Relaxed structures: YPdAu4

In YPdAu4, every Au atom was replaced by Cu, Zn or Ag. Each began in the structure of YPdAu4, and the atoms and the lattice relaxed within its symmetry.

YPdAu4 (R3m), relaxed in optB86b-vdW (VASP):
{"group": "R3m", "cell": {"a": 5.433, "c": 13.29}, "sites": [["Au", "3a", 0, 0, 0.2537], ["Au", "9b", 0.0007, 0.5004, 0.1278], ["Pd", "3a", 0, 0, 0.6273], ["Y", "3a", 0, 0, 0.0006]]}

YPdAu4 (R3m), relaxed in r2SCAN-L (VASP):
{"group": "R3m", "cell": {"a": 5.481, "c": 13.402}, "sites": [["Au", "3a", 0, 0, 0.254], ["Au", "9b", 0.0007, 0.5004, 0.1278], ["Pd", "3a", 0, 0, 0.6274], ["Y", "3a", 0, 0, 0.0002]]}

YPdAu4 (R3m), relaxed in r2SCAN+SOC (our DFT code):
{"group": "R3m", "cell": {"a": 5.418, "c": 13.316}, "sites": [["Au", "3a", 0, 0, 0.7461], ["Au", "9b", 0.1671, 0.3342, 0.2056], ["Pd", "3a", 0, 0, 0.3727], ["Y", "3a", 0, 0, 0.9995]]}

YPdCu4 (R3m), relaxed in PBEsol (our DFT code):
{"group": "R3m", "cell": {"a": 4.876, "c": 12.785}, "sites": [["Cu", "3a", 0, 0, 0.234], ["Cu", "9b", 0.001, 0.5005, 0.1329], ["Pd", "3a", 0, 0, 0.6306], ["Y", "3a", 0, 0, 0.0016]]}

YPdCu4 (R3m), relaxed in r2SCAN-L (VASP):
{"group": "R3m", "cell": {"a": 4.928, "c": 13.034}, "sites": [["Cu", "3a", 0, 0, 0.7696], ["Cu", "9b", 0.1671, 0.3342, 0.1995], ["Pd", "3a", 0, 0, 0.3686], ["Y", "3a", 0, 0, 0.9982]]}

YPdCu4 (R3m), relaxed in r2SCAN+SOC (our DFT code):
{"group": "R3m", "cell": {"a": 4.898, "c": 12.958}, "sites": [["Cu", "3a", 0, 0, 0.7702], ["Cu", "9b", 0.1671, 0.3342, 0.1993], ["Pd", "3a", 0, 0, 0.3686], ["Y", "3a", 0, 0, 0.9983]]}

YPdCu4 (R3m), relaxed in HSE06 (our DFT code):
{"group": "R3m", "cell": {"a": 4.962, "c": 12.95}, "sites": [["Cu", "3a", 0, 0, 0.2392], ["Cu", "9b", 0.0013, 0.5007, 0.1317], ["Pd", "3a", 0, 0, 0.6299], ["Y", "3a", 0, 0, 0.0008]]}

YPdZn4 (R3m), relaxed in PBEsol (our DFT code):
{"group": "R3m", "cell": {"a": 5.127, "c": 12.832}, "sites": [["Pd", "3a", 0, 0, 0.3717], ["Y", "3a", 0, 0, 0.9999], ["Zn", "3a", 0, 0, 0.7497], ["Zn", "9b", 0.1677, 0.3354, 0.2046]]}

YPdZn4 (R3m), relaxed in r2SCAN-L (VASP):
{"group": "R3m", "cell": {"a": 5.174, "c": 13.042}, "sites": [["Pd", "3a", 0, 0, 0.3712], ["Y", "3a", 0, 0, 0.9996], ["Zn", "3a", 0, 0, 0.7523], ["Zn", "9b", 0.1675, 0.335, 0.204]]}

YPdZn4 (R3m), relaxed in r2SCAN+SOC (our DFT code):
{"group": "R3m", "cell": {"a": 5.156, "c": 12.954}, "sites": [["Pd", "3a", 0, 0, 0.3715], ["Y", "3a", 0, 0, 0.9997], ["Zn", "3a", 0, 0, 0.7514], ["Zn", "9b", 0.1676, 0.3353, 0.2041]]}

YPdZn4 (R3m), relaxed in HSE06 (our DFT code):
{"group": "R3m", "cell": {"a": 5.219, "c": 13.005}, "sites": [["Pd", "3a", 0, 0, 0.628], ["Y", "3a", 0, 0, 0.9997], ["Zn", "3a", 0, 0, 0.2516], ["Zn", "9b", 0.0019, 0.5009, 0.1286]]}

YPdAg4 (R3m), relaxed in PBEsol (our DFT code):
{"group": "R3m", "cell": {"a": 5.352, "c": 13.295}, "sites": [["Ag", "3a", 0, 0, 0.7476], ["Ag", "9b", 0.1673, 0.3347, 0.2049], ["Pd", "3a", 0, 0, 0.3717], ["Y", "3a", 0, 0, 0.001]]}

YPdAg4 (R3m), relaxed in optB86b-vdW (VASP):
{"group": "R3m", "cell": {"a": 5.389, "c": 13.4}, "sites": [["Ag", "3a", 0, 0, 0.2523], ["Ag", "9b", 0.0013, 0.5007, 0.1285], ["Pd", "3a", 0, 0, 0.6284], ["Y", "3a", 0, 0, 0.9989]]}

YPdAg4 (R3m), relaxed in r2SCAN-L (VASP):
{"group": "R3m", "cell": {"a": 5.436, "c": 13.538}, "sites": [["Ag", "3a", 0, 0, 0.2524], ["Ag", "9b", 0.0014, 0.5007, 0.1285], ["Pd", "3a", 0, 0, 0.6285], ["Y", "3a", 0, 0, 0.9986]]}

YPdAg4 (R3m), relaxed in r2SCAN+SOC (our DFT code):
{"group": "R3m", "cell": {"a": 5.403, "c": 13.44}, "sites": [["Ag", "3a", 0, 0, 0.7479], ["Ag", "9b", 0.1674, 0.3348, 0.2048], ["Pd", "3a", 0, 0, 0.3716], ["Y", "3a", 0, 0, 0.0012]]}

YPdAg4 (R3m), relaxed in HSE06 (our DFT code):
{"group": "R3m", "cell": {"a": 5.433, "c": 13.541}, "sites": [["Ag", "3a", 0, 0, 0.2528], ["Ag", "9b", 0.0014, 0.5007, 0.1284], ["Pd", "3a", 0, 0, 0.6286], ["Y", "3a", 0, 0, 0.9982]]}

YPdCu4 (R3m), held on the lattice of YPdAu4, relaxed in r2SCAN (our DFT code):
{"group": "R3m", "cell": {"a": 5.436, "c": 13.328}, "sites": [["Cu", "3a", 0, 0, 0.2189], ["Cu", "9b", 0.1676, 0.3351, 0.4707], ["Pd", "3a", 0, 0, 0.6336], ["Y", "3a", 0, 0, 0.0002]]}

YPdCu4 (R3m), held on the lattice of YPdAu4, relaxed in PBEsol (our DFT code):
{"group": "R3m", "cell": {"a": 5.387, "c": 13.2}, "sites": [["Cu", "3a", 0, 0, 0.224], ["Cu", "9b", 0.1671, 0.3342, 0.4693], ["Pd", "3a", 0, 0, 0.6328], ["Y", "3a", 0, 0, 0.0005]]}

YPdCu4 (R3m), held on the lattice of YPdAu4, relaxed in r2SCAN-L (VASP):
{"group": "R3m", "cell": {"a": 5.481, "c": 13.402}, "sites": [["Cu", "3a", 0, 0, 0.2207], ["Cu", "9b", 0.1676, 0.3352, 0.4701], ["Pd", "3a", 0, 0, 0.6335], ["Y", "3a", 0, 0, 0.0005]]}

YPdCu4 (R3m), held on the lattice of YPdAu4, relaxed in r2SCAN+SOC (our DFT code):
{"group": "R3m", "cell": {"a": 5.418, "c": 13.316}, "sites": [["Cu", "3a", 0, 0, 0.7805], ["Cu", "9b", 0.0016, 0.5008, 0.8628], ["Pd", "3a", 0, 0, 0.3665], ["Y", "3a", 0, 0, 0.9997]]}

YPdCu4 (R3m), held on the lattice of YPdAu4, relaxed in HSE06 (our DFT code):
{"group": "R3m", "cell": {"a": 5.432, "c": 13.386}, "sites": [["Cu", "3a", 0, 0, 0.2349], ["Cu", "9b", 0.0003, 0.5001, 0.1331], ["Pd", "3a", 0, 0, 0.6312], ["Y", "3a", 0, 0, 0.9996]]}
